Relaxed structures from a DFT study of Zr at the coincidence interface of Ru(0001) with β-Si3N4(0001)

They can include metastable forms and reference structures, such as a clean host or a free molecule. Learned potentials proposed many of the starting structures, and made any amorphous part.

A periodic cell (N96Ru149Si72Zr), relaxed in r2SCAN with the first 67 atoms held:
318
Lattice="13.5215 0 0 -6.7608 11.71 0 0 0 24.551" pbc="T T T"
Ru 2.24 0.791 0.638
Ru 4.955 5.45 0.638
Ru -3.128 5.488 0.618
Ru -0.438 5.472 0.638
Ru 6.314 7.772 0.618
Ru -3.189 10.163 0.618
Ru 4.944 0.763 0.735
Ru -0.457 0.888 0.662
Ru -1.814 3.144 0.735
Ru 6.22 3.066 0.662
Ru 9.002 3.11 0.68
Ru 7.588 5.405 0.707
Ru -1.715 7.775 0.707
Ru 0.995 7.759 0.662
Ru 3.627 7.806 0.735
Ru -0.434 10.147 0.68
Ru -5.877 10.243 0.707
Ru 4.95 10.166 0.68
Ru 7.614 0.785 0.839
Ru 10.392 0.82 0.839
Ru 3.578 3.05 0.823
Ru 0.849 3.183 0.823
Ru 2.329 5.48 0.823
Ru -4.508 7.808 0.788
Ru 2.273 10.108 0.839
N 11.282 1.07 21.818
N 2.063 1.39 21.819
N 6.953 1.432 21.818
N 4.525 4.998 21.819
N 0.169 5.326 21.819
N 8.827 5.316 21.804
N -2.257 8.893 21.804
N 2.044 9.211 21.818
N 6.948 9.215 21.804
Si 9.543 3.704 21.879
Si -1.563 5.524 21.944
Si 5.563 6.399 21.944
Si 5.194 9.401 21.879
Si -1.219 10.318 21.879
Si -4.003 11.5 21.944
N 4.497 0.027 22.009
Si 5.221 1.648 21.953
Si -1.186 2.462 21.953
N -2.228 3.9 22.009
Si 2.723 7.603 21.953
N 4.488 7.787 22.009
N 9.013 0.001 23.216
Si 10.805 0.17 23.215
Si 7.971 1.469 23.215
N 8.974 2.833 23.203
N 2.252 3.904 23.213
Si 8.375 6.158 23.232
N -4.508 7.808 23.184
Si -2.761 8.08 23.232
Si 7.904 9.185 23.232
Si 1.502 10.075 23.215
N -0.181 10.261 23.203
N 4.724 10.329 23.203
Si 1.597 2.174 23.281
Si 4.079 4.202 23.281
Si 1.082 5.337 23.281
N -0.166 2.264 23.372
N 4.882 2.631 23.372
N -2.109 6.414 23.38
N 6.606 6.427 23.38
N 2.041 6.818 23.372
N -4.501 10.583 23.38
Ru 10.336 3.925 2.736
Ru 4.979 8.606 2.736
Ru -1.809 10.904 2.735
Ru 0.907 1.545 2.781
Ru 3.59 1.512 2.805
Ru 6.286 1.572 2.787
Ru 11.733 1.583 2.786
Ru -0.498 3.943 2.806
Ru 2.249 3.909 2.819
Ru 4.962 3.93 2.779
Ru 7.645 3.893 2.759
Ru -1.833 6.24 2.841
Ru 9.006 6.207 2.756
Ru 0.874 6.251 2.78
Ru 3.65 6.273 2.81
Ru 6.306 6.277 2.842
Ru -3.122 8.613 2.756
Ru -0.436 8.591 2.763
Ru 2.254 8.57 2.786
Ru 7.619 8.618 2.756
Ru -4.495 10.921 2.844
Ru 6.295 10.953 2.759
Ru 8.988 1.587 2.861
Ru 0.888 10.906 2.861
Ru 3.625 10.943 2.87
Ru 2.237 0.785 4.909
Ru 4.948 0.78 4.933
Ru 7.632 0.787 4.943
Ru 10.359 0.797 4.929
Ru 13.053 0.789 4.939
Ru 0.875 3.124 4.924
Ru 3.604 3.122 4.926
Ru 6.295 3.128 4.923
Ru 11.696 3.131 4.936
Ru 9.001 3.153 4.917
Ru -0.465 5.478 4.905
Ru 2.241 5.489 4.926
Ru 4.949 5.474 4.91
Ru 7.653 5.468 4.9
Ru 10.343 5.463 4.917
Ru -1.813 7.824 4.901
Ru 0.89 7.813 4.93
Ru 6.289 7.827 4.92
Ru 8.998 7.817 4.902
Ru -0.484 10.15 4.926
Ru 2.25 10.144 4.934
Ru 4.957 10.144 4.922
Ru -3.157 10.153 4.921
Ru 7.639 10.158 4.907
Ru 3.596 7.827 4.951
Ru 2.239 3.92 7.043
Ru 9 6.278 7.039
Ru -3.191 8.596 7.041
Ru 7.653 8.591 7.05
Ru 0.88 1.58 7.096
Ru 3.59 1.594 7.091
Ru 6.291 1.596 7.091
Ru 9 1.578 7.068
Ru 11.713 1.56 7.086
Ru -0.45 3.905 7.087
Ru 4.933 3.915 7.083
Ru 7.647 3.922 7.056
Ru 10.356 3.907 7.061
Ru -1.817 6.266 7.073
Ru 0.89 6.257 7.088
Ru 3.569 6.26 7.1
Ru 6.297 6.26 7.08
Ru -0.471 8.605 7.064
Ru 2.22 8.597 7.096
Ru 4.918 8.612 7.078
Ru -4.535 10.94 7.081
Ru 0.878 10.944 7.077
Ru 3.582 10.938 7.107
Ru 6.278 10.936 7.065
Ru -1.817 10.956 7.067
Ru 7.7 5.48 9.147
Ru 10.33 5.487 9.143
Ru 6.29 7.839 9.148
Ru -1.853 7.875 9.148
Ru -3.181 10.146 9.148
Ru 2.231 0.821 9.159
Ru 7.646 0.809 9.192
Ru 10.326 0.766 9.198
Ru 13.067 0.756 9.243
Ru 4.93 0.865 9.205
Ru -1.773 3.109 9.19
Ru 9.001 3.141 9.172
Ru 6.3 3.183 9.232
Ru -0.451 5.469 9.162
Ru 4.918 5.467 9.158
Ru 0.828 7.814 9.238
Ru 3.519 7.808 9.233
Ru 8.989 7.821 9.231
Ru 7.595 10.114 9.157
Ru -0.474 10.157 9.191
Ru 2.231 10.183 9.228
Ru 4.902 10.186 9.229
Ru 0.886 3.104 9.255
Ru 3.615 3.152 9.263
Ru 2.202 5.496 9.261
Ru -1.864 6.283 11.117
Ru 6.339 6.286 11.102
Ru -4.544 10.9 11.111
Ru 11.712 1.454 11.23
Ru 8.954 1.633 11.238
Ru 10.476 3.912 11.203
Ru 4.879 8.507 11.247
Ru -1.908 11.05 11.21
Ru 6.383 1.668 11.269
Ru -0.379 3.896 11.346
Ru 2.236 3.918 11.255
Ru 4.95 4.003 11.346
Ru 7.673 4.012 11.303
Ru 0.8 6.22 11.35
Ru 9.021 6.203 11.308
Ru -3.143 8.641 11.307
Ru -0.57 8.587 11.333
Ru 2.102 8.632 11.27
Ru 7.589 8.607 11.304
Ru 6.381 10.895 11.323
Ru 0.787 11.031 11.261
Ru 0.945 1.515 11.372
Ru 3.538 1.677 11.396
Ru 3.53 6.183 11.37
Zr 3.305 11.028 12.103
N 2.119 1.374 13.226
N 4.518 5.004 13.226
N 0.168 5.287 13.214
N 8.7 5.261 13.231
N -2.119 8.751 13.213
N 11.33 1.066 13.303
N 6.831 1.338 13.316
Si 5.117 1.522 13.324
Si -1.197 2.515 13.295
Si 9.39 3.687 13.295
N 11.167 3.905 13.349
Si -1.57 5.535 13.272
Si 5.656 6.336 13.284
Si 2.907 7.58 13.307
N 2.333 9.232 13.323
N 7.1 9.295 13.259
Si -1.114 10.152 13.291
Si -4.032 11.428 13.285
N 4.68 7.842 13.38
Si 5.422 9.447 13.358
N -2.236 11.537 13.36
N 2.263 3.897 14.525
N 2.321 11.684 14.482
Si 7.939 1.383 14.607
Si 1.583 2.281 14.617
Si 4.003 4.092 14.616
Si 1.22 5.308 14.603
Si 8.313 6.177 14.642
N -4.457 7.772 14.6
Si -2.709 7.942 14.627
Si 10.853 0.236 14.71
N -0.174 2.468 14.709
N 4.689 2.471 14.722
N 8.96 2.807 14.711
N 6.587 6.347 14.747
N -2.019 6.356 14.732
N 2.264 6.738 14.698
Si 8.058 9.205 14.674
Si 1.616 10.043 14.652
N -0.126 10.197 14.708
N 4.813 10.336 14.723
N -4.482 10.63 14.759
N 2.041 1.421 16.1
N 7.005 1.396 16.103
Si 5.247 1.605 16.137
Si -1.174 2.479 16.147
Si 9.52 3.697 16.12
N -2.236 3.881 16.112
N 4.523 4.925 16.093
N 0.251 5.329 16.09
N 8.805 5.309 16.1
Si -1.51 5.495 16.139
Si 5.562 6.355 16.142
Si 2.768 7.601 16.14
N 4.525 7.793 16.12
N -2.212 8.821 16.084
N 2.069 9.223 16.127
N 7.017 9.217 16.109
Si 5.262 9.4 16.143
Si -1.181 10.254 16.116
N -2.217 11.695 16.113
N 11.306 1.051 16.154
Si -3.98 11.521 16.15
Si 7.987 1.417 17.537
Si 1.561 2.279 17.541
N 2.272 3.894 17.523
Si 4.028 4.08 17.536
Si 1.228 5.319 17.536
Si 8.315 6.178 17.531
N -4.486 7.793 17.527
Si -2.729 7.979 17.524
Si 7.999 9.223 17.546
Si 1.557 10.081 17.549
N 2.275 11.699 17.514
Si 10.792 0.178 17.566
N -0.198 2.459 17.585
N 4.765 2.473 17.573
N 9.016 2.853 17.556
N 6.551 6.345 17.579
N -1.996 6.369 17.571
N 2.254 6.759 17.577
N -0.202 10.251 17.556
N 4.766 10.279 17.561
N -4.499 10.669 17.585
N 11.302 1.03 18.991
N 2.03 1.417 18.987
N 6.995 1.442 18.976
Si 5.234 1.613 19.025
Si -1.194 2.474 19.029
Si 9.524 3.708 18.992
N -2.24 3.898 19.027
N 4.531 4.931 18.979
N 0.235 5.342 18.979
N 8.788 5.317 18.972
Si -1.526 5.514 19.021
Si 5.56 6.369 19.021
Si 2.759 7.606 19.027
N 4.518 7.795 19.03
N -2.226 8.834 18.963
N 2.026 9.218 18.987
N 6.997 9.245 18.974
Si 5.235 9.409 19
Si -1.203 10.278 18.989
Si -3.999 11.517 19.028
N -2.244 11.707 19.029
Si 10.781 0.177 20.415
Si 7.981 1.434 20.411
Si 1.545 2.285 20.419
N 9.024 2.862 20.42
N 2.259 3.902 20.44
Si 4.017 4.092 20.417
Si 1.213 5.328 20.42
Si 8.302 6.192 20.398
N -4.501 7.804 20.419
Si -2.746 7.99 20.396
Si 7.983 9.23 20.406
Si 1.532 10.09 20.411
N -0.226 10.278 20.42
N 4.737 10.27 20.419
N 2.258 11.707 20.433
N -0.21 2.461 20.472
N 4.743 2.483 20.465
N -2.023 6.379 20.461
N 6.545 6.37 20.467
N 2.244 6.76 20.469
N -4.506 10.663 20.469

A periodic cell (N96Ru149Si72Zr), relaxed in r2SCAN with the first 67 atoms held:
318
Lattice="13.5215 0 0 -6.7608 11.71 0 0 0 24.551" pbc="T T T"
Ru 2.24 0.791 0.638
Ru 4.955 5.45 0.638
Ru -3.128 5.488 0.618
Ru -0.438 5.472 0.638
Ru 6.314 7.772 0.618
Ru -3.189 10.163 0.618
Ru 4.944 0.763 0.735
Ru -0.457 0.888 0.662
Ru -1.814 3.144 0.735
Ru 6.22 3.066 0.662
Ru 9.002 3.11 0.68
Ru 7.588 5.405 0.707
Ru -1.715 7.775 0.707
Ru 0.995 7.759 0.662
Ru 3.627 7.806 0.735
Ru -0.434 10.147 0.68
Ru -5.877 10.243 0.707
Ru 4.95 10.166 0.68
Ru 7.614 0.785 0.839
Ru 10.392 0.82 0.839
Ru 3.578 3.05 0.823
Ru 0.849 3.183 0.823
Ru 2.329 5.48 0.823
Ru -4.508 7.808 0.788
Ru 2.273 10.108 0.839
N 11.282 1.07 21.818
N 2.063 1.39 21.819
N 6.953 1.432 21.818
N 4.525 4.998 21.819
N 0.169 5.326 21.819
N 8.827 5.316 21.804
N -2.257 8.893 21.804
N 2.044 9.211 21.818
N 6.948 9.215 21.804
Si 9.543 3.704 21.879
Si -1.563 5.524 21.944
Si 5.563 6.399 21.944
Si 5.194 9.401 21.879
Si -1.219 10.318 21.879
Si -4.003 11.5 21.944
N 4.497 0.027 22.009
Si 5.221 1.648 21.953
Si -1.186 2.462 21.953
N -2.228 3.9 22.009
Si 2.723 7.603 21.953
N 4.488 7.787 22.009
N 9.013 0.001 23.216
Si 10.805 0.17 23.215
Si 7.971 1.469 23.215
N 8.974 2.833 23.203
N 2.252 3.904 23.213
Si 8.375 6.158 23.232
N -4.508 7.808 23.184
Si -2.761 8.08 23.232
Si 7.904 9.185 23.232
Si 1.502 10.075 23.215
N -0.181 10.261 23.203
N 4.724 10.329 23.203
Si 1.597 2.174 23.281
Si 4.079 4.202 23.281
Si 1.082 5.337 23.281
N -0.166 2.264 23.372
N 4.882 2.631 23.372
N -2.109 6.414 23.38
N 6.606 6.427 23.38
N 2.041 6.818 23.372
N -4.501 10.583 23.38
Ru 10.339 3.923 2.735
Ru 4.986 8.607 2.735
Ru -1.803 10.905 2.736
Ru 0.914 1.548 2.776
Ru 3.597 1.514 2.804
Ru 6.291 1.575 2.787
Ru 11.735 1.584 2.788
Ru -0.494 3.945 2.804
Ru 2.253 3.909 2.817
Ru 4.969 3.931 2.777
Ru 7.652 3.894 2.76
Ru -1.826 6.243 2.84
Ru 9.012 6.208 2.769
Ru 0.878 6.251 2.779
Ru 3.657 6.27 2.806
Ru 6.315 6.277 2.836
Ru -3.114 8.614 2.754
Ru -0.434 8.591 2.764
Ru 2.257 8.572 2.785
Ru 7.625 8.619 2.754
Ru -4.487 10.923 2.84
Ru 6.3 10.952 2.76
Ru 8.994 1.591 2.864
Ru 0.895 10.907 2.862
Ru 3.633 10.945 2.861
Ru -0.454 0.796 4.918
Ru 2.249 0.788 4.903
Ru 4.96 0.784 4.931
Ru 7.646 0.789 4.932
Ru 10.367 0.806 4.93
Ru 0.885 3.129 4.921
Ru 3.617 3.127 4.922
Ru 6.309 3.129 4.923
Ru 11.707 3.132 4.932
Ru 9.013 3.155 4.933
Ru -0.453 5.479 4.907
Ru 2.251 5.488 4.921
Ru 4.959 5.473 4.906
Ru 7.664 5.469 4.904
Ru 10.353 5.467 4.919
Ru -4.509 7.818 4.901
Ru -1.803 7.826 4.916
Ru 0.9 7.816 4.926
Ru 3.609 7.827 4.93
Ru 6.302 7.831 4.925
Ru -0.471 10.149 4.923
Ru 2.26 10.146 4.932
Ru 4.972 10.145 4.918
Ru -3.142 10.161 4.915
Ru 7.648 10.164 4.9
Ru 2.255 3.922 7.038
Ru -3.16 8.608 7.033
Ru 7.666 8.599 7.035
Ru 0.901 1.585 7.082
Ru 3.61 1.599 7.085
Ru 6.315 1.602 7.088
Ru 9.019 1.585 7.095
Ru 11.734 1.569 7.084
Ru -0.437 3.905 7.093
Ru 4.957 3.912 7.082
Ru 7.674 3.919 7.055
Ru 10.371 3.904 7.058
Ru -1.797 6.272 7.074
Ru 0.909 6.263 7.085
Ru 3.584 6.259 7.082
Ru 6.309 6.266 7.06
Ru 9.019 6.277 7.061
Ru -0.456 8.611 7.076
Ru 2.234 8.598 7.086
Ru 4.939 8.607 7.073
Ru -4.513 10.948 7.072
Ru 0.899 10.949 7.086
Ru 3.6 10.943 7.083
Ru 6.3 10.946 7.054
Ru -1.787 10.963 7.066
Ru -0.423 5.467 9.147
Ru 4.927 5.457 9.134
Ru 7.721 5.477 9.137
Ru 10.342 5.484 9.145
Ru 6.32 7.843 9.145
Ru 7.62 10.136 9.134
Ru -3.145 10.175 9.132
Ru -0.43 0.779 9.232
Ru 2.249 0.825 9.153
Ru 7.662 0.812 9.21
Ru 10.373 0.79 9.204
Ru 4.965 0.877 9.205
Ru -1.747 3.107 9.198
Ru 6.333 3.183 9.249
Ru 9.016 3.153 9.223
Ru -4.513 7.844 9.18
Ru 0.863 7.822 9.246
Ru 3.54 7.794 9.206
Ru -1.84 7.876 9.164
Ru -0.442 10.174 9.209
Ru 2.239 10.162 9.217
Ru 4.943 10.176 9.199
Ru 0.905 3.11 9.258
Ru 3.636 3.155 9.258
Ru 2.226 5.501 9.257
Ru -1.82 6.28 11.112
Ru 6.323 6.281 11.075
Ru -4.516 10.898 11.098
Ru 10.504 3.886 11.233
Ru 4.891 8.504 11.219
Ru -1.858 11.079 11.22
Ru 11.723 1.439 11.27
Ru 9.042 1.545 11.264
Ru 6.431 1.655 11.287
Ru 2.263 3.92 11.253
Ru 4.974 4.009 11.347
Ru 7.708 3.99 11.328
Ru -0.537 8.568 11.329
Ru -3.083 8.719 11.302
Ru 2.137 8.676 11.287
Ru 7.561 8.672 11.291
Ru 6.366 10.917 11.295
Ru 0.934 11 11.265
Ru 3.547 10.958 11.255
Ru 0.971 1.528 11.357
Ru 3.559 1.674 11.385
Ru -0.344 3.92 11.374
Ru 0.826 6.234 11.356
Ru 3.55 6.182 11.37
Zr 9.033 6.381 11.733
N 2.111 1.371 13.222
N 4.535 5.013 13.229
N 0.159 5.281 13.218
N -2.15 8.77 13.228
N 7.014 9.34 13.235
N 11.332 1.176 13.318
N 6.829 1.376 13.331
Si 5.118 1.542 13.331
Si -1.188 2.574 13.324
Si 9.401 3.626 13.34
Si -1.581 5.553 13.282
Si 5.664 6.362 13.286
Si 2.878 7.527 13.33
N 2.158 9.082 13.326
Si 5.311 9.506 13.315
Si -1.14 10.161 13.305
Si -4.038 11.43 13.279
N 11.161 3.93 13.376
N 8.65 5.154 13.406
N 4.649 7.853 13.358
N -2.242 11.558 13.357
N 2.264 3.887 14.519
N 9.023 7.734 14.511
Si 10.774 0.231 14.623
Si 7.925 1.348 14.642
Si 1.583 2.277 14.618
Si 4.002 4.102 14.621
Si 1.209 5.282 14.617
Si -2.73 7.945 14.634
Si 8.005 9.207 14.632
Si 1.605 10.035 14.627
N 2.262 11.673 14.55
N -0.161 2.496 14.725
N 4.676 2.477 14.73
Si 8.268 6.13 14.746
N -2.03 6.365 14.748
N 2.278 6.678 14.726
N -0.151 10.208 14.708
N 4.753 10.339 14.707
N -4.497 10.611 14.741
N 8.976 2.752 14.754
N 6.558 6.361 14.777
N 11.28 1.033 16.111
N 2.03 1.409 16.097
N 6.974 1.396 16.126
Si 5.225 1.604 16.147
Si -1.195 2.45 16.14
Si 9.515 3.666 16.147
N 11.275 3.871 16.122
N 4.511 4.923 16.106
N 0.236 5.32 16.098
Si -1.524 5.486 16.149
Si 2.747 7.594 16.145
N 4.502 7.799 16.119
N -2.247 8.823 16.087
N 2.041 9.206 16.117
N 6.998 9.216 16.088
Si 5.233 9.415 16.117
Si -1.199 10.256 16.114
Si -3.999 11.508 16.141
N -2.24 11.692 16.11
N 8.789 5.284 16.169
Si 5.531 6.365 16.162
Si 10.778 0.177 17.537
Si 7.97 1.402 17.549
Si 1.543 2.27 17.537
N 2.256 3.886 17.523
Si 4.011 4.076 17.543
Si 1.216 5.313 17.541
N 9.016 7.787 17.51
Si -2.745 7.974 17.528
Si 7.978 9.221 17.53
Si 1.544 10.073 17.537
N 2.258 11.69 17.53
N -0.214 2.442 17.581
N 4.744 2.469 17.584
N 9.006 2.836 17.581
Si 8.294 6.172 17.571
N 6.532 6.349 17.595
N -2.009 6.365 17.579
N 2.242 6.751 17.585
N -0.219 10.243 17.552
N 4.754 10.277 17.551
N -4.516 10.662 17.578
N 11.29 1.024 18.979
N 2.019 1.411 18.984
N 6.981 1.436 18.988
Si 5.221 1.609 19.03
Si -1.205 2.465 19.025
Si 9.517 3.701 19.004
N -2.248 3.894 19.033
N 4.519 4.929 18.986
N 0.225 5.337 18.984
N 8.778 5.312 18.996
Si -1.534 5.509 19.026
Si 5.544 6.37 19.032
Si 2.747 7.605 19.029
N 4.505 7.795 19.034
N -2.24 8.831 18.964
N 2.013 9.213 18.983
N 6.987 9.243 18.968
Si 5.223 9.411 18.991
Si -1.212 10.274 18.988
Si -4.01 11.513 19.022
N -2.255 11.701 19.028
Si 10.778 0.177 20.408
Si 7.977 1.429 20.413
Si 1.539 2.28 20.417
N 9.02 2.857 20.43
N 2.253 3.898 20.442
Si 4.01 4.089 20.421
Si 1.21 5.326 20.42
Si 8.295 6.194 20.409
N 9.014 7.804 20.416
Si -2.752 7.989 20.398
Si 7.976 9.232 20.399
Si 1.528 10.088 20.407
N -0.231 10.275 20.418
N 4.735 10.27 20.418
N 2.254 11.704 20.439
N -0.216 2.457 20.47
N 4.736 2.481 20.47
N -2.028 6.378 20.466
N 6.539 6.372 20.472
N 2.24 6.758 20.473
N -4.512 10.662 20.468

A periodic cell (N96Ru149Si72Zr), relaxed in r2SCAN with the first 67 atoms held:
318
Lattice="13.5215 0 0 -6.7608 11.71 0 0 0 24.551" pbc="T T T"
Ru 2.24 0.791 0.638
Ru 4.955 5.45 0.638
Ru -3.128 5.488 0.618
Ru -0.438 5.472 0.638
Ru 6.314 7.772 0.618
Ru -3.189 10.163 0.618
Ru 4.944 0.763 0.735
Ru -0.457 0.888 0.662
Ru -1.814 3.144 0.735
Ru 6.22 3.066 0.662
Ru 9.002 3.11 0.68
Ru 7.588 5.405 0.707
Ru -1.715 7.775 0.707
Ru 0.995 7.759 0.662
Ru 3.627 7.806 0.735
Ru -0.434 10.147 0.68
Ru -5.877 10.243 0.707
Ru 4.95 10.166 0.68
Ru 7.614 0.785 0.839
Ru 10.392 0.82 0.839
Ru 3.578 3.05 0.823
Ru 0.849 3.183 0.823
Ru 2.329 5.48 0.823
Ru -4.508 7.808 0.788
Ru 2.273 10.108 0.839
N 11.282 1.07 21.818
N 2.063 1.39 21.819
N 6.953 1.432 21.818
N 4.525 4.998 21.819
N 0.169 5.326 21.819
N 8.827 5.316 21.804
N -2.257 8.893 21.804
N 2.044 9.211 21.818
N 6.948 9.215 21.804
Si 9.543 3.704 21.879
Si -1.563 5.524 21.944
Si 5.563 6.399 21.944
Si 5.194 9.401 21.879
Si -1.219 10.318 21.879
Si -4.003 11.5 21.944
N 4.497 0.027 22.009
Si 5.221 1.648 21.953
Si -1.186 2.462 21.953
N -2.228 3.9 22.009
Si 2.723 7.603 21.953
N 4.488 7.787 22.009
N 9.013 0.001 23.216
Si 10.805 0.17 23.215
Si 7.971 1.469 23.215
N 8.974 2.833 23.203
N 2.252 3.904 23.213
Si 8.375 6.158 23.232
N -4.508 7.808 23.184
Si -2.761 8.08 23.232
Si 7.904 9.185 23.232
Si 1.502 10.075 23.215
N -0.181 10.261 23.203
N 4.724 10.329 23.203
Si 1.597 2.174 23.281
Si 4.079 4.202 23.281
Si 1.082 5.337 23.281
N -0.166 2.264 23.372
N 4.882 2.631 23.372
N -2.109 6.414 23.38
N 6.606 6.427 23.38
N 2.041 6.818 23.372
N -4.501 10.583 23.38
Ru 10.335 3.919 2.736
Ru 4.98 8.599 2.734
Ru -1.81 10.895 2.736
Ru 0.907 1.538 2.778
Ru 3.588 1.502 2.801
Ru 6.283 1.564 2.785
Ru 11.73 1.574 2.787
Ru -0.501 3.935 2.806
Ru 2.246 3.902 2.818
Ru 4.96 3.921 2.779
Ru 7.643 3.885 2.771
Ru -1.838 6.229 2.846
Ru 0.869 6.241 2.777
Ru 9.006 6.198 2.756
Ru 3.652 6.259 2.808
Ru 6.304 6.267 2.839
Ru -3.123 8.602 2.758
Ru -0.438 8.583 2.762
Ru 2.252 8.562 2.784
Ru 7.62 8.608 2.756
Ru -4.495 10.91 2.841
Ru 6.296 10.942 2.761
Ru 8.987 1.577 2.86
Ru 0.887 10.898 2.861
Ru 3.628 10.935 2.859
Ru 2.233 0.767 4.903
Ru 4.943 0.757 4.931
Ru 7.631 0.77 4.937
Ru 10.358 0.781 4.927
Ru 13.051 0.772 4.92
Ru 0.869 3.105 4.919
Ru 3.596 3.103 4.921
Ru 6.293 3.11 4.919
Ru 8.996 3.135 4.918
Ru 11.691 3.114 4.934
Ru 7.648 5.444 4.905
Ru 10.338 5.442 4.933
Ru -0.471 5.462 4.911
Ru 2.236 5.471 4.919
Ru 4.946 5.453 4.917
Ru -1.818 7.805 4.904
Ru 0.887 7.796 4.923
Ru 3.595 7.807 4.931
Ru 6.289 7.812 4.919
Ru 8.997 7.795 4.909
Ru -3.161 10.132 4.919
Ru -0.486 10.129 4.919
Ru 2.249 10.126 4.926
Ru 4.96 10.126 4.918
Ru 7.637 10.137 4.905
Ru 2.227 3.896 7.036
Ru 8.993 6.239 7.043
Ru -3.193 8.563 7.049
Ru 0.874 1.549 7.086
Ru 9.002 1.546 7.074
Ru 11.713 1.53 7.086
Ru 3.577 1.566 7.078
Ru 6.289 1.557 7.074
Ru -0.463 3.877 7.088
Ru 4.919 3.887 7.072
Ru 7.643 3.882 7.081
Ru 10.35 3.873 7.069
Ru -1.836 6.235 7.092
Ru 0.885 6.232 7.082
Ru 3.565 6.227 7.091
Ru 6.289 6.23 7.066
Ru -0.478 8.575 7.062
Ru 2.214 8.561 7.083
Ru 4.917 8.578 7.067
Ru 7.657 8.56 7.051
Ru -4.538 10.913 7.076
Ru -1.823 10.917 7.066
Ru 0.874 10.911 7.074
Ru 3.586 10.912 7.082
Ru 6.283 10.912 7.066
Ru 6.294 7.816 9.13
Ru 10.349 0.746 9.209
Ru 2.219 0.785 9.159
Ru 4.907 0.809 9.172
Ru 7.652 0.754 9.179
Ru 3.581 3.112 9.241
Ru 8.969 3.093 9.205
Ru 11.736 3.068 9.208
Ru 6.279 3.153 9.198
Ru -0.458 5.446 9.152
Ru 4.905 5.422 9.157
Ru 7.687 5.407 9.159
Ru 10.294 5.428 9.176
Ru -1.856 7.843 9.16
Ru 0.833 7.787 9.238
Ru 3.519 7.76 9.209
Ru 8.979 7.775 9.247
Ru -3.189 10.111 9.154
Ru -0.471 10.13 9.199
Ru 2.213 10.12 9.192
Ru 4.926 10.137 9.206
Ru 7.602 10.086 9.158
Ru 13.061 0.731 9.254
Ru 0.87 3.074 9.25
Ru 2.197 5.468 9.255
Ru -1.871 6.253 11.11
Ru 6.31 6.267 11.086
Ru -4.534 10.882 11.13
Ru 8.997 1.452 11.234
Ru 6.365 1.564 11.175
Ru 4.875 8.473 11.221
Ru 0.886 10.931 11.249
Ru -1.898 11.02 11.205
Ru 11.669 1.404 11.286
Ru -0.41 3.871 11.3
Ru 2.204 3.896 11.251
Ru 10.449 3.868 11.251
Ru 9.002 6.148 11.321
Ru 0.803 6.202 11.336
Ru -0.58 8.547 11.33
Ru -3.139 8.622 11.312
Ru 2.105 8.627 11.281
Ru 7.573 8.572 11.309
Ru 3.507 10.89 11.258
Ru 6.366 10.851 11.335
Ru 0.933 1.508 11.388
Ru 3.536 1.643 11.367
Ru 4.845 3.977 11.362
Ru 3.52 6.174 11.377
Zr 7.483 3.923 11.874
N 2.143 1.416 13.225
N 4.538 5.055 13.243
N 0.261 5.394 13.238
N -2.094 8.822 13.221
N 7.046 9.382 13.223
N 11.382 1.238 13.336
Si 5.179 1.693 13.28
N 6.943 1.867 13.269
Si -1.061 2.564 13.313
N 8.746 5.214 13.339
Si -1.453 5.654 13.283
Si 5.673 6.405 13.286
Si 2.916 7.593 13.335
N 2.209 9.159 13.315
Si 5.335 9.559 13.308
Si -1.076 10.22 13.288
Si -3.956 11.493 13.282
N -2.156 4.002 13.367
N 4.68 7.907 13.361
N -2.145 11.66 13.355
Si 9.664 3.761 13.473
N 9.04 0.055 14.515
N 2.299 3.937 14.549
Si 10.805 0.291 14.624
Si 7.988 1.487 14.614
Si 1.641 2.32 14.638
Si 4.025 4.154 14.64
Si 1.272 5.352 14.636
N -4.452 7.825 14.575
Si -2.695 8.007 14.629
Si 8.051 9.271 14.63
Si 1.645 10.108 14.618
N -0.098 2.523 14.746
N 4.689 2.527 14.727
Si 8.345 6.217 14.683
N -1.982 6.425 14.742
N 2.336 6.742 14.736
N -0.106 10.281 14.706
N 4.775 10.393 14.705
N -4.439 10.67 14.735
N 9.109 2.832 14.79
N 6.61 6.395 14.754
N 4.564 0.028 16.114
N 11.315 1.079 16.118
N 2.08 1.45 16.113
N 7.016 1.482 16.087
Si 5.255 1.653 16.133
Si -1.153 2.494 16.146
N -2.193 3.929 16.137
N 4.551 4.972 16.114
N 0.279 5.375 16.1
N 8.832 5.35 16.14
Si -1.477 5.545 16.146
N 4.552 7.846 16.119
N -2.2 8.872 16.09
N 2.084 9.267 16.11
N 7.031 9.28 16.079
Si 5.27 9.467 16.113
Si -1.16 10.303 16.114
Si -3.954 11.55 16.147
Si 9.571 3.744 16.193
Si 5.583 6.409 16.152
Si 2.795 7.651 16.151
N 9.044 0.025 17.518
Si 10.805 0.216 17.535
Si 7.997 1.448 17.534
Si 1.576 2.305 17.549
N 2.287 3.923 17.531
Si 4.043 4.114 17.544
Si 1.248 5.354 17.545
N -4.475 7.83 17.523
Si -2.716 8.017 17.524
Si 8.006 9.259 17.527
Si 1.574 10.115 17.538
N -0.184 2.474 17.593
N 4.772 2.504 17.577
N 9.031 2.883 17.59
Si 8.328 6.217 17.559
N -1.98 6.407 17.577
N 6.566 6.385 17.594
N 2.273 6.794 17.582
N -0.188 10.286 17.557
N 4.777 10.315 17.551
N -4.484 10.696 17.576
N 4.524 0.015 19.028
N 11.307 1.05 18.985
N 2.04 1.435 18.991
N 6.999 1.461 18.971
Si 5.238 1.633 19.022
Si -1.187 2.489 19.03
Si 9.534 3.731 19.019
N -2.231 3.92 19.038
N 4.542 4.954 18.991
N 8.798 5.341 18.989
N 0.244 5.364 18.98
Si -1.516 5.536 19.022
Si 5.566 6.394 19.029
Si 2.767 7.632 19.032
N 4.525 7.82 19.033
N -2.218 8.857 18.969
N 2.034 9.241 18.982
N 7.004 9.27 18.96
Si 5.241 9.436 18.986
Si -1.192 10.3 18.989
Si -3.99 11.535 19.026
N 9.023 0.007 20.436
Si 10.786 0.187 20.405
Si 7.982 1.44 20.408
Si 1.548 2.293 20.423
N 9.025 2.869 20.428
N 2.262 3.911 20.444
Si 4.021 4.099 20.417
Si 1.218 5.338 20.422
Si 8.305 6.207 20.409
N -4.499 7.817 20.419
Si -2.743 8.001 20.393
Si 7.983 9.243 20.398
Si 1.537 10.101 20.41
N -0.221 10.289 20.424
N 4.743 10.281 20.417
N -0.206 2.469 20.477
N 4.747 2.492 20.467
N -2.019 6.39 20.465
N 6.549 6.384 20.475
N 2.248 6.771 20.468
N -4.503 10.672 20.464
